Relaxed surfaces of VNbTa6P8 (Pmm2)

Miller indices refer to the conventional cell with roughly a = 6.6 Å, b = 3.3 Å, c = 11.2 Å. A slab's termination, or an adsorbate's site, needn't be the most stable one. Unless it was free, the lattice is the bulk crystal's, which may come from another functional.

A (001) slab (1 Nb, 8 P, 6 Ta and 1 V atoms), relaxed in PBEsol with the first 8 atoms held:
16
Lattice="3.3006 0 0 0 6.5672 0 0 0 24.2759" pbc="T T F"
Ta 0 1.63 10.209
Ta 0 4.937 10.209
P 1.65 3.284 11.143
P 1.65 0 11.159
Ta 1.65 1.646 13.042
Ta 1.65 4.921 13.042
P 0 0 13.977
P 0 3.284 13.998
Nb 0 3.284 7.519
V 0 0 7.686
P 1.65 1.595 8.288
P 1.65 4.972 8.288
Ta 1.65 0 15.88
Ta 1.65 3.284 15.893
P 0 1.638 16.838
P 0 4.929 16.838

A (212) slab (5 Nb, 40 P, 30 Ta and 5 V atoms), relaxed in PBEsol with the first 16 atoms held:
80
Lattice="9.3115 0 0 -4.6317 12.1192 0 0 0 23.9172" pbc="T T F"
Ta 5.83 3.885 11.748
V 2.34 0.888 11.771
Nb 6.996 0.91 11.78
Ta 1.19 3.879 11.763
Ta -2.301 6.943 11.772
Ta 2.349 6.946 11.767
Ta -3.462 9.996 11.778
Ta 1.194 10.02 11.788
P 4.608 1.715 12.049
P -1.146 4.744 12.115
P 3.51 4.759 12.121
P 0.024 7.827 12.137
P 4.68 7.808 12.129
P -1.156 10.894 12.128
P 0.072 1.668 12.161
P 3.544 10.877 12.169
P 8.198 0.57 7.619
P -0.02 3.519 7.598
Ta 5.911 5.649 7.631
Ta 1.257 5.675 7.642
P 3.565 6.549 7.602
P -1.103 6.57 7.601
P -0.002 9.6 7.592
P 4.644 9.623 7.596
P 3.582 0.541 7.678
Nb 2.347 2.68 7.66
V 7.036 2.666 7.742
P 4.797 3.426 7.718
Ta -2.365 8.726 7.651
Ta 2.294 8.709 7.652
Ta 1.286 11.745 7.659
Ta -3.375 11.768 7.687
Ta -1.15 4.793 9.548
Nb 0.04 1.798 9.585
V 4.703 1.762 9.602
Ta 3.524 4.775 9.551
Ta 0.046 7.847 9.562
Ta 4.697 7.85 9.554
Ta -1.13 10.884 9.567
Ta 3.524 10.908 9.575
P 2.45 2.551 10.048
P 6.978 2.606 9.98
P 1.171 5.648 10.017
P 5.828 5.661 10.008
P -2.271 8.704 10.025
P 2.385 8.724 10.032
P 1.161 11.783 10.02
P -3.448 11.771 10.069
Nb 4.644 0.019 13.936
Ta -1.132 2.994 13.949
Ta 3.506 2.992 13.937
V 4.668 12.116 13.926
Ta 4.661 6.05 13.956
Ta 0.001 6.054 13.953
Ta -1.147 9.117 13.958
Ta 3.516 9.101 13.957
P 2.247 0.833 14.19
P 7.023 0.807 14.292
P 1.195 3.883 14.274
P 5.848 3.862 14.276
P -2.334 6.936 14.293
P 2.324 6.926 14.291
P -3.483 10.023 14.28
P 1.201 9.983 14.302
V 2.359 11.237 15.896
Ta 1.121 2.108 15.961
Ta 5.803 2.091 15.988
Ta 2.375 5.161 15.996
Ta 7.019 5.169 15.995
Ta 1.154 8.229 16.005
Ta 5.781 8.253 15.984
Nb -2.304 11.268 15.995
P 4.628 12.068 16.353
P 3.426 2.951 16.51
P 8.098 2.987 16.518
P 0.07 6.042 16.522
P 4.72 6.058 16.528
P -1.211 9.082 16.516
P 3.439 9.185 16.501
P 0.156 12.006 16.488

A (102) slab (3 Nb, 24 P, 18 Ta and 3 V atoms), relaxed in PBEsol with the first 20 atoms held:
48
Lattice="3.3006 0 0 0 17.2544 0 0 0 28.058" pbc="T T F"
P 1.65 10.51 11.709
P 0 14.662 11.719
V 0 12.26 12.055
Ta 1.65 16.543 12.09
P 1.65 7.366 12.737
P 0 3.028 12.765
Ta 1.65 4.888 13.12
Ta 0 9.23 13.098
P 1.65 12.88 13.727
P 0 17.209 13.889
Ta 1.65 1.806 14.2
Nb 0 14.744 14.203
P 0 5.514 14.91
P 1.65 9.855 14.878
Ta 1.65 7.381 15.244
Ta 0 11.712 15.213
P 0 2.407 15.978
P 1.65 15.51 15.968
V 0 0.005 16.314
Ta 1.65 4.288 16.349
P 1.65 5.658 7.598
V 0 7.19 8.083
P 1.65 2.294 8.427
P 0 15.384 8.46
Ta 0 4.185 8.83
Ta 1.65 17.128 8.991
P 1.65 7.98 9.555
P 0 12.225 9.612
Ta 1.65 14.109 9.92
Nb 0 9.802 9.99
P 1.65 4.847 10.616
P 0 0.531 10.703
Ta 1.65 2.392 10.974
Ta 0 6.707 10.966
P 0 8.017 17.037
P 1.65 12.423 16.984
Ta 1.65 9.902 17.368
Ta 0 14.309 17.451
P 1.65 0.618 17.934
P 0 4.869 18.231
Nb 0 2.378 18.376
Ta 1.65 6.819 18.495
P 0 10.625 19.126
Ta 0 16.742 19.323
Ta 1.65 12.418 19.392
P 1.65 14.874 19.393
P 0 7.532 20.286
Ta 1.65 9.339 20.377

A (013) slab (5 Nb, 40 P, 30 Ta and 5 V atoms), relaxed in PBEsol with the first 24 atoms held:
80
Lattice="6.5672 0 0 0 14.9414 0 0 0 26.0636" pbc="T T F"
V 0 2.182 11.182
Nb 3.284 2.2 11.198
Ta 1.646 9.65 11.18
Ta 4.921 9.65 11.18
P 3.284 6.041 12.394
P 0 6.053 12.404
P 1.611 13.578 12.452
P 4.956 13.578 12.452
P 1.556 1.74 12.995
P 5.011 1.74 12.995
Ta 1.63 4.248 13.011
Ta 4.937 4.248 13.011
P 0 9.257 13.036
P 3.284 9.273 13.05
Ta 0 11.763 13.049
Ta 3.284 11.782 13.067
Nb 3.284 0.013 13.67
Ta 1.646 7.463 13.652
Ta 4.921 7.463 13.652
V 0 14.936 13.654
P 0 3.866 14.876
P 3.284 3.854 14.865
P 1.611 11.391 14.924
P 4.956 11.391 14.924
P 1.606 2.898 7.54
P 4.961 2.898 7.54
P 0 10.325 7.464
P 3.284 10.314 7.468
P 1.536 6.153 8.027
P 5.032 6.153 8.027
P 0 13.676 8.021
P 3.284 13.702 8.058
Ta 0 1.209 8.241
Ta 1.623 8.644 8.201
Ta 4.944 8.644 8.201
Ta 3.284 1.24 8.26
V 0 4.383 8.714
Nb 3.284 4.392 8.673
Ta 1.648 11.855 8.67
Ta 4.92 11.855 8.67
P 1.608 0.811 10.045
P 4.959 0.811 10.045
P 0 8.229 9.997
P 3.284 8.222 9.978
P 1.57 3.925 10.508
P 4.997 3.925 10.508
Ta 1.634 6.419 10.538
Ta 4.933 6.419 10.538
P 0 11.445 10.537
P 3.284 11.464 10.552
Ta 0 13.925 10.558
Ta 3.284 13.949 10.589
Ta 1.631 2.066 15.464
Ta 4.937 2.066 15.464
P 0 7.029 15.497
P 3.284 7.034 15.492
Ta 0 9.563 15.534
P 1.554 14.479 15.46
P 5.013 14.479 15.46
Ta 3.284 9.573 15.55
Ta 1.644 5.23 16.196
Ta 4.924 5.23 16.196
V 0 12.739 16.167
Nb 3.284 12.761 16.197
P 0 1.696 17.317
P 3.284 1.664 17.315
P 1.639 9.125 17.484
P 4.928 9.125 17.484
Ta 1.616 14.889 17.831
Ta 4.951 14.889 17.831
Ta 0 7.345 17.863
Ta 3.284 7.36 17.85
V 0 10.703 18.002
P 0 4.922 18.204
P 3.284 4.93 18.196
P 1.546 12.472 18.155
P 5.021 12.472 18.155
Ta 1.652 3.086 18.443
Ta 4.915 3.086 18.443
Nb 3.284 10.709 18.388
